Relaxed structures from a DFT study of S on As's site at the As core of the Lomer edge dislocation in GaAs (F-43m)

They can include metastable forms and reference structures, such as a clean host or a free molecule. Learned potentials proposed many of the starting structures, and made any amorphous part.

The defect in the dipole's cell (As279Ga280S, charge -1), relaxed in r2SCAN:
560
Lattice="19.9079 -20.1493 -2.0116 19.9108 20.1493 1.9971 0 0 16.0337" pbc="T T T"
Ga 19.994 -17.993 -0.014
As 22.079 -16.555 -0.011
As 18.119 -16.5 -0.011
Ga 24.441 -12.273 -0.01
Ga 20.449 -12.246 -0.009
Ga 16.554 -12.142 -0.008
Ga 12.631 -12.002 -0.003
As 26.515 -10.869 -0.01
As 18.538 -10.754 -0.008
As 22.458 -10.808 -0.01
As 10.614 -10.696 -0.002
As 14.635 -10.693 -0.007
Ga 8.633 -6.69 -0.003
Ga 12.594 -6.688 -0.006
Ga 16.49 -6.577 -0.008
Ga 20.359 -6.481 -0.011
Ga 24.367 -6.468 -0.014
Ga 28.463 -6.349 -0.006
Ga 32.572 -6.339 -0.003
As 10.613 -5.372 -0.005
As 6.729 -5.236 -0.004
As 14.498 -5.235 -0.006
As 18.343 -5.046 -0.009
As 22.303 -5.032 -0.012
As 26.336 -4.974 -0.012
As 34.691 -4.941 0.003
As 30.516 -4.81 0.01
Ga 9.399 -1.245 -0.005
Ga 11.831 -1.245 -0.005
Ga 5.564 -0.827 -0.002
Ga 15.667 -0.825 -0.006
Ga 1.558 -0.744 0
Ga 19.676 -0.743 -0.006
Ga 23.715 -0.695 -0.001
Ga 37.343 -0.693 -0.008
Ga 27.817 -0.623 0.007
Ga 33.25 -0.609 0
As 19.661 -19.392 1.998
Ga 18.316 -15.088 1.997
Ga 22.28 -15.133 1.996
As 20.349 -13.666 1.996
As 24.363 -13.726 1.995
As 16.497 -13.514 1.998
Ga 10.614 -9.351 2
Ga 18.531 -9.363 1.997
Ga 22.454 -9.364 1.995
Ga 26.5 -9.377 1.994
Ga 30.521 -9.377 1.994
Ga 14.622 -9.348 1.998
As 8.607 -8.032 2.001
As 12.62 -8.03 1.999
As 16.572 -7.944 1.998
As 20.467 -7.9 1.996
As 24.457 -7.924 1.994
As 28.507 -7.854 1.995
Ga 10.614 -4.039 2
Ga 6.848 -3.876 2
Ga 14.381 -3.875 1.998
Ga 18.143 -3.633 1.995
Ga 22.104 -3.602 1.99
Ga 26.19 -3.516 1.988
Ga 34.825 -3.47 2.008
Ga 30.462 -3.289 2.02
As 8.79 -2.52 1.999
As 12.437 -2.521 1.999
As 5.132 -2.219 2.004
As 16.095 -2.217 1.999
As 20.021 -2.149 1.999
As 24.015 -2.118 2.001
As 37.03 -2.112 1.997
As 28.135 -1.991 2.036
As 32.847 -1.936 2.043
Ga 8.198 1.913 2
Ga 13.035 1.914 1.997
Ga 4.083 2.103 2.001
Ga 17.151 2.105 1.994
Ga 21.153 2.156 1.991
Ga 25.082 2.223 2
Ga 35.979 2.221 1.987
Ga 32.334 2.709 2.013
As 10.616 3.119 1.999
As 6.261 3.476 2.001
As 14.971 3.477 1.997
As 19.064 3.595 1.995
As 23.027 3.649 1.992
As 26.783 3.892 2.002
As 34.346 3.96 1.974
Ga 8.604 7.736 2.001
Ga 12.628 7.737 2
Ga 16.698 7.879 1.998
Ga 20.691 7.904 1.996
Ga 24.594 7.99 1.997
Ga 28.51 8.141 2
As 10.615 9.265 2.001
As 14.623 9.285 2
As 18.679 9.346 1.998
As 22.609 9.387 1.995
As 26.505 9.45 1.995
Ga 24.648 13.57 1.993
Ga 16.757 13.702 2.004
Ga 20.779 13.666 1.994
As 18.834 15.119 1.994
As 22.794 15.102 1.995
As 30.486 4.173 2.051
Ga 28.756 2.527 2.164
Ga 19.994 -17.993 4.008
As 22.079 -16.554 4.003
As 18.119 -16.5 4.005
Ga 24.441 -12.273 4
Ga 20.449 -12.246 4.002
Ga 16.554 -12.142 4.004
Ga 12.63 -12.002 4.002
As 26.515 -10.868 3.999
As 18.538 -10.754 4.003
As 22.458 -10.807 4
As 10.613 -10.695 4.003
As 14.635 -10.693 4.004
Ga 8.633 -6.69 4.005
Ga 12.593 -6.688 4.004
Ga 16.49 -6.576 4.003
Ga 20.358 -6.478 4.001
Ga 24.366 -6.465 3.999
Ga 28.454 -6.351 3.998
Ga 32.573 -6.341 3.997
As 10.613 -5.372 4.005
As 6.73 -5.235 4.005
As 14.497 -5.234 4.004
As 18.342 -5.044 4.002
As 22.302 -5.028 4
As 26.331 -4.968 3.998
As 34.696 -4.949 3.996
As 30.509 -4.82 3.997
Ga 9.4 -1.251 4.005
Ga 11.828 -1.25 4.005
Ga 5.586 -0.828 4.007
Ga 15.642 -0.826 4.002
Ga 1.615 -0.747 4.008
Ga 19.615 -0.744 4.002
Ga 23.573 -0.706 4
Ga 37.489 -0.711 3.995
Ga 27.576 -0.5 3.999
Ga 33.48 -0.488 3.996
As 7.771 0.532 4.006
As 13.457 0.533 4.003
As 3.728 0.7 4.008
As 17.501 0.701 4.001
As 21.478 0.754 4.001
As 25.399 0.816 4
As 35.662 0.814 3.995
As 29.303 1.08 3.998
S 32.341 1.503 3.997
Ga 10.616 4.646 4.005
Ga 6.416 4.919 4.006
Ga 14.817 4.92 4.003
Ga 18.864 5.017 4.002
Ga 22.83 5.059 4.001
Ga 26.669 5.267 3.998
Ga 34.398 5.307 3.996
Ga 30.533 5.545 3.997
As 8.588 6.23 4.005
As 12.644 6.231 4.004
As 16.778 6.425 4.003
As 20.794 6.484 4.001
As 24.663 6.615 3.999
As 28.514 6.803 3.998
As 32.539 6.814 3.997
Ga 14.634 10.778 4.005
Ga 18.681 10.791 4.003
Ga 22.612 10.779 4
Ga 26.517 10.796 3.999
As 16.675 12.236 4.004
As 20.674 12.246 4.001
As 24.567 12.203 3.999
As 12.625 12.302 4.007
Ga 19.032 16.547 3.996
Ga 22.995 16.515 3.999
As 21.115 18 4.003
Ga 28.756 2.527 5.833
As 32.847 -1.936 5.95
As 30.486 4.174 5.944
As 19.577 -19.4 6.005
Ga 18.313 -15.09 6.01
Ga 22.277 -15.133 6.008
As 20.346 -13.667 6.008
As 24.361 -13.726 6.005
As 16.501 -13.509 6.016
Ga 10.613 -9.352 6.006
Ga 18.529 -9.364 6.009
Ga 22.453 -9.363 6.005
Ga 26.5 -9.377 6.003
Ga 30.521 -9.377 6.001
Ga 14.622 -9.348 6.008
As 8.607 -8.032 6.009
As 12.619 -8.031 6.008
As 16.571 -7.944 6.008
As 20.465 -7.901 6.007
As 24.457 -7.924 6.005
As 28.507 -7.854 6.001
Ga 10.613 -4.039 6.01
Ga 6.848 -3.877 6.012
Ga 14.38 -3.875 6.01
Ga 18.142 -3.633 6.008
Ga 22.104 -3.601 6.01
Ga 26.19 -3.516 6.008
Ga 34.825 -3.469 5.985
Ga 30.462 -3.289 5.974
As 8.79 -2.52 6.01
As 12.436 -2.521 6.01
As 5.132 -2.219 6.011
As 16.095 -2.217 6.006
As 20.021 -2.15 6.003
As 24.015 -2.118 5.998
As 37.03 -2.112 5.993
As 28.134 -1.992 5.961
Ga 8.197 1.914 6.012
Ga 13.035 1.915 6.009
Ga 4.083 2.103 6.015
Ga 17.151 2.105 6.009
Ga 21.153 2.156 6.01
Ga 25.082 2.223 6
Ga 35.978 2.221 6.003
Ga 32.333 2.709 5.981
As 10.615 3.119 6.011
As 6.261 3.476 6.012
As 14.971 3.477 6.009
As 19.064 3.595 6.008
As 23.027 3.649 6.009
As 26.782 3.892 5.995
As 34.345 3.96 6.019
Ga 8.603 7.736 6.01
Ga 12.628 7.737 6.009
Ga 16.698 7.879 6.008
Ga 20.691 7.904 6.006
Ga 24.594 7.99 6.002
Ga 28.51 8.141 5.996
As 10.615 9.264 6.009
As 14.623 9.285 6.008
As 18.68 9.346 6.007
As 22.609 9.387 6.004
As 26.505 9.451 6.003
Ga 24.648 13.571 6.004
Ga 16.762 13.699 6.008
Ga 20.779 13.668 6.006
As 18.834 15.123 6.006
As 22.795 15.104 6.005
Ga 30.526 5.498 7.945
Ga 19.962 -18.001 8.01
As 22.057 -16.561 8.009
As 18.084 -16.511 8.009
Ga 24.439 -12.273 8.01
Ga 20.446 -12.247 8.012
Ga 16.552 -12.141 8.019
Ga 12.62 -12.013 7.999
As 26.514 -10.869 8.008
As 18.536 -10.753 8.015
As 22.456 -10.808 8.01
As 10.612 -10.696 8.01
As 14.626 -10.702 8.008
Ga 8.634 -6.692 8.015
Ga 12.592 -6.69 8.013
Ga 16.488 -6.578 8.015
Ga 20.359 -6.479 8.012
Ga 24.367 -6.468 8.012
Ga 28.463 -6.349 8.002
Ga 32.572 -6.339 7.997
As 10.612 -5.373 8.014
As 6.73 -5.237 8.016
As 14.496 -5.236 8.014
As 18.341 -5.047 8.012
As 22.303 -5.031 8.012
As 26.335 -4.973 8.009
As 34.691 -4.941 7.99
As 30.516 -4.809 7.984
Ga 9.398 -1.245 8.014
Ga 11.831 -1.244 8.014
Ga 5.564 -0.827 8.016
Ga 15.667 -0.825 8.011
Ga 1.557 -0.743 8.015
Ga 19.676 -0.742 8.008
Ga 23.714 -0.695 8.001
Ga 37.343 -0.692 7.997
Ga 27.816 -0.623 7.99
Ga 33.249 -0.609 7.994
As 7.757 0.53 8.015
As 13.472 0.531 8.011
As 3.693 0.696 8.017
As 17.538 0.697 8.009
As 21.566 0.748 8.007
As 25.605 0.821 7.998
As 35.453 0.826 7.999
As 29.273 1.346 7.965
As 31.765 1.336 7.958
Ga 10.616 4.646 8.015
Ga 6.415 4.919 8.017
Ga 14.819 4.92 8.013
Ga 18.866 5.017 8.013
Ga 22.832 5.057 8.011
Ga 26.679 5.27 7.986
Ga 34.403 5.317 8.019
As 8.587 6.229 8.015
As 12.645 6.23 8.014
As 16.78 6.425 8.013
As 20.797 6.484 8.013
As 24.666 6.612 8.005
As 28.528 6.793 7.99
As 32.523 6.796 7.991
Ga 14.634 10.778 8.012
Ga 18.681 10.791 8.012
Ga 22.612 10.779 8.009
Ga 26.517 10.796 8.007
As 16.675 12.236 8.011
As 20.674 12.246 8.011
As 24.568 12.202 8.009
As 12.625 12.302 8.01
Ga 19.032 16.547 8.016
Ga 22.995 16.514 8.012
As 21.116 18 8.008
As 19.566 -19.402 10.014
Ga 18.298 -15.097 10.014
Ga 22.267 -15.137 10.013
As 20.334 -13.673 10.013
As 24.354 -13.73 10.012
As 16.475 -13.53 10.015
Ga 10.613 -9.358 10.018
Ga 14.614 -9.359 10.016
Ga 18.531 -9.359 10.016
Ga 22.453 -9.364 10.014
Ga 26.503 -9.376 10.01
Ga 30.524 -9.376 10.008
As 8.608 -8.036 10.019
As 12.617 -8.034 10.017
As 16.565 -7.952 10.017
As 20.468 -7.899 10.016
As 24.458 -7.926 10.015
As 28.511 -7.852 10.007
Ga 10.614 -4.038 10.018
Ga 6.847 -3.874 10.019
Ga 14.383 -3.872 10.017
Ga 18.153 -3.629 10.014
Ga 22.123 -3.593 10.012
Ga 26.213 -3.513 10.009
Ga 34.828 -3.502 10.006
Ga 30.511 -3.342 10.006
As 8.791 -2.519 10.018
As 12.437 -2.52 10.018
As 5.126 -2.219 10.02
As 16.103 -2.218 10.015
As 20.038 -2.149 10.013
As 24.047 -2.113 10.009
As 37.001 -2.11 10.004
As 28.211 -2.016 10.007
As 32.828 -2.008 10.003
Ga 8.189 1.912 10.019
Ga 13.044 1.913 10.016
Ga 4.065 2.1 10.021
Ga 17.169 2.101 10.014
Ga 21.182 2.147 10.012
Ga 25.123 2.199 10.005
Ga 35.933 2.206 10.007
Ga 28.795 2.656 9.987
Ga 32.254 2.67 9.98
As 10.616 3.116 10.018
As 6.25 3.473 10.019
As 14.982 3.474 10.016
As 19.085 3.589 10.015
As 23.059 3.636 10.012
As 26.772 3.916 10.006
As 34.282 3.922 10.006
As 30.52 4.264 9.997
Ga 8.603 7.736 10.019
Ga 12.629 7.737 10.017
Ga 16.7 7.879 10.016
Ga 20.693 7.903 10.016
Ga 24.598 7.988 10.008
Ga 28.518 8.13 9.997
As 10.615 9.265 10.017
As 14.624 9.285 10.016
As 18.681 9.346 10.016
As 22.613 9.385 10.013
As 26.512 9.443 10.007
Ga 24.65 13.568 10.015
Ga 16.757 13.703 10.01
Ga 20.78 13.666 10.017
As 18.835 15.119 10.019
As 22.796 15.101 10.016
Ga 19.962 -18.001 12.018
As 22.057 -16.561 12.017
As 18.084 -16.511 12.018
Ga 24.441 -12.273 12.014
Ga 20.446 -12.249 12.015
Ga 16.551 -12.143 12.011
Ga 12.619 -12.015 12.034
As 26.516 -10.868 12.014
As 18.536 -10.755 12.014
As 22.455 -10.811 12.015
As 10.612 -10.697 12.025
As 14.626 -10.703 12.024
Ga 8.634 -6.691 12.022
Ga 12.593 -6.689 12.02
Ga 16.491 -6.576 12.017
Ga 20.364 -6.474 12.018
Ga 24.374 -6.461 12.016
Ga 28.466 -6.358 12.014
Ga 32.578 -6.354 12.014
As 10.613 -5.372 12.021
As 6.73 -5.236 12.022
As 14.498 -5.235 12.02
As 18.346 -5.044 12.017
As 22.311 -5.024 12.017
As 26.348 -4.966 12.015
As 34.694 -4.957 12.013
As 30.522 -4.834 12.014
Ga 9.398 -1.244 12.021
Ga 11.832 -1.243 12.022
Ga 5.559 -0.826 12.024
Ga 15.672 -0.824 12.019
Ga 1.549 -0.743 12.025
Ga 19.684 -0.743 12.018
Ga 23.723 -0.698 12.017
Ga 37.33 -0.695 12.012
Ga 27.817 -0.62 12.015
Ga 33.23 -0.613 12.013
As 7.755 0.529 12.023
As 13.475 0.53 12.02
As 3.687 0.695 12.025
As 17.545 0.696 12.018
As 21.576 0.746 12.017
As 25.615 0.818 12.017
As 35.438 0.82 12.012
As 29.284 1.341 12.015
As 31.771 1.35 12.013
Ga 10.617 4.646 12.021
Ga 6.41 4.918 12.023
Ga 14.823 4.919 12.02
Ga 18.874 5.013 12.019
Ga 22.844 5.049 12.018
Ga 26.681 5.281 12.015
Ga 34.369 5.289 12.013
Ga 30.526 5.551 12.014
As 8.585 6.228 12.022
As 12.647 6.229 12.021
As 16.785 6.423 12.02
As 20.805 6.478 12.018
As 24.667 6.615 12.016
As 28.517 6.814 12.015
As 32.531 6.818 12.013
Ga 14.634 10.78 12.018
Ga 18.68 10.794 12.018
Ga 22.615 10.777 12.018
Ga 26.524 10.784 12.016
As 16.673 12.24 12.016
As 20.676 12.244 12.02
As 24.574 12.195 12.017
As 12.626 12.304 12.015
Ga 22.988 16.518 12.018
Ga 19.017 16.557 12.019
As 21.104 18 12.017
As 19.577 -19.4 14.023
Ga 18.313 -15.09 14.018
Ga 22.278 -15.133 14.018
As 20.346 -13.668 14.019
As 24.361 -13.727 14.018
As 16.501 -13.51 14.015
Ga 10.614 -9.353 14.028
Ga 18.529 -9.365 14.02
Ga 22.454 -9.365 14.018
Ga 26.503 -9.377 14.019
Ga 30.524 -9.377 14.02
Ga 14.622 -9.349 14.022
As 8.607 -8.033 14.027
As 12.619 -8.031 14.024
As 16.572 -7.945 14.021
As 20.466 -7.903 14.018
As 24.458 -7.926 14.016
As 28.51 -7.853 14.022
Ga 10.614 -4.038 14.025
Ga 6.847 -3.874 14.025
Ga 14.383 -3.872 14.024
Ga 18.153 -3.63 14.021
Ga 22.123 -3.593 14.022
Ga 26.213 -3.513 14.021
Ga 34.828 -3.502 14.021
Ga 30.511 -3.342 14.023
As 8.791 -2.519 14.025
As 12.438 -2.52 14.025
As 5.126 -2.22 14.028
As 16.103 -2.218 14.023
As 20.037 -2.15 14.023
As 24.048 -2.114 14.024
As 37.001 -2.111 14.019
As 28.211 -2.017 14.023
As 32.827 -2.008 14.024
Ga 8.189 1.912 14.027
Ga 13.044 1.913 14.024
Ga 4.065 2.1 14.028
Ga 17.169 2.101 14.022
Ga 21.182 2.147 14.022
Ga 25.123 2.198 14.029
Ga 35.933 2.206 14.017
Ga 28.796 2.656 14.043
Ga 32.254 2.67 14.047
As 10.616 3.116 14.025
As 6.25 3.473 14.027
As 14.983 3.474 14.024
As 19.085 3.589 14.023
As 23.059 3.636 14.023
As 26.772 3.916 14.025
As 34.282 3.922 14.02
As 30.521 4.264 14.031
Ga 8.604 7.737 14.025
Ga 12.629 7.738 14.024
Ga 16.699 7.88 14.022
Ga 20.692 7.904 14.02
Ga 24.598 7.987 14.024
Ga 28.518 8.13 14.034
As 10.617 9.267 14.025
As 14.623 9.288 14.024
As 18.68 9.348 14.022
As 22.613 9.383 14.021
As 26.512 9.442 14.025
Ga 24.649 13.57 14.019
Ga 16.761 13.696 14.024
Ga 20.776 13.671 14.022
As 18.829 15.125 14.023
As 22.794 15.103 14.021
As 7.758 0.53 16.031
As 13.472 0.53 16.028
As 3.693 0.696 16.033
As 17.538 0.697 16.027
As 21.566 0.748 16.027
As 25.606 0.821 16.036
As 35.454 0.826 16.025
Ga 10.617 4.647 16.028
Ga 6.415 4.919 16.03
Ga 14.819 4.921 16.026
Ga 18.866 5.017 16.024
Ga 22.831 5.057 16.024
Ga 26.679 5.27 16.045
Ga 34.403 5.316 16.007
As 8.587 6.23 16.029
As 12.646 6.231 16.028
As 16.78 6.426 16.026
As 20.797 6.484 16.023
As 24.667 6.611 16.028
As 28.528 6.793 16.04
As 32.523 6.796 16.037
Ga 14.634 10.779 16.031
Ga 18.679 10.793 16.028
Ga 22.612 10.778 16.024
Ga 26.518 10.795 16.025
As 16.673 12.239 16.031
As 20.674 12.244 16.024
As 24.568 12.201 16.023
As 12.626 12.304 16.035
Ga 22.988 16.517 16.025
Ga 19.017 16.557 16.027
As 21.104 18 16.026
As 29.273 1.346 16.065
As 31.766 1.336 16.069
Ga 30.526 5.497 16.083
